Relaxed structures from a DFT study of a free-standing 0.86 nm diameter [10-10] nanowire of Ru (P63/mmc); 20 atoms per repeat

They can include metastable forms, forms that only their symmetry keeps from distorting, and reference structures, such as a clean host or a free molecule. Many lattices were held, and may come from another functional.

A wire (20 Ru atoms), relaxed in PBEsol:
20
Lattice="4.6915 0 0 0 18.6 0 0 -9.3 16.1081" pbc="T F F"
Ru 0.706 2.856 4.953
Ru 3.079 3.908 4.988
Ru 0.733 5.392 4.988
Ru 3.051 6.444 4.953
Ru 3.922 2.617 6.978
Ru 1.546 3.978 7.004
Ru 3.892 5.322 7.004
Ru 1.576 6.683 6.979
Ru 1.549 1.468 7.09
Ru 3.895 7.832 7.09
Ru 3.143 1.468 9.018
Ru 0.797 7.832 9.018
Ru 0.77 2.617 9.13
Ru 3.145 3.978 9.104
Ru 0.8 5.322 9.104
Ru 3.116 6.683 9.13
Ru 1.613 3.908 11.12
Ru 3.958 5.392 11.12
Ru 3.986 2.856 11.155
Ru 1.64 6.444 11.155

A wire (20 Ru atoms), relaxed in r2SCAN:
20
Lattice="4.6915 0 0 0 18.6 0 0 -9.3 16.1081" pbc="T F F"
Ru 0.694 2.857 4.926
Ru 3.04 6.444 4.926
Ru 3.07 3.889 4.969
Ru 0.724 5.411 4.97
Ru 3.915 2.594 6.97
Ru 1.537 3.972 7
Ru 3.883 5.328 7
Ru 1.569 6.706 6.97
Ru 1.546 1.445 7.084
Ru 3.892 7.855 7.084
Ru 3.145 1.445 9.024
Ru 0.799 7.855 9.024
Ru 0.777 2.594 9.138
Ru 3.155 3.972 9.108
Ru 0.809 5.328 9.108
Ru 3.123 6.706 9.138
Ru 1.621 3.889 11.138
Ru 3.967 5.411 11.139
Ru 3.997 2.856 11.182
Ru 1.652 6.443 11.182

A wire (20 Ru atoms, net moment 8.6 μB), relaxed in r2SCAN:
20
Lattice="4.6915 0 0 0 18.6 0 0 -9.3 16.1081" pbc="T F F"
Ru 0.704 2.845 4.931
Ru 3.05 6.456 4.931
Ru 3.098 3.901 4.966
Ru 0.752 5.399 4.966
Ru 3.896 2.592 6.982
Ru 1.55 3.979 7.003
Ru 3.896 5.321 7.003
Ru 1.55 6.708 6.982
Ru 1.549 1.426 7.051
Ru 3.895 7.874 7.051
Ru 3.143 1.426 9.057
Ru 0.796 2.592 9.126
Ru 3.142 3.979 9.105
Ru 0.796 5.321 9.105
Ru 3.141 6.708 9.126
Ru 0.797 7.874 9.057
Ru 1.594 3.901 11.143
Ru 3.94 5.399 11.143
Ru 3.987 2.844 11.177
Ru 1.642 6.455 11.177
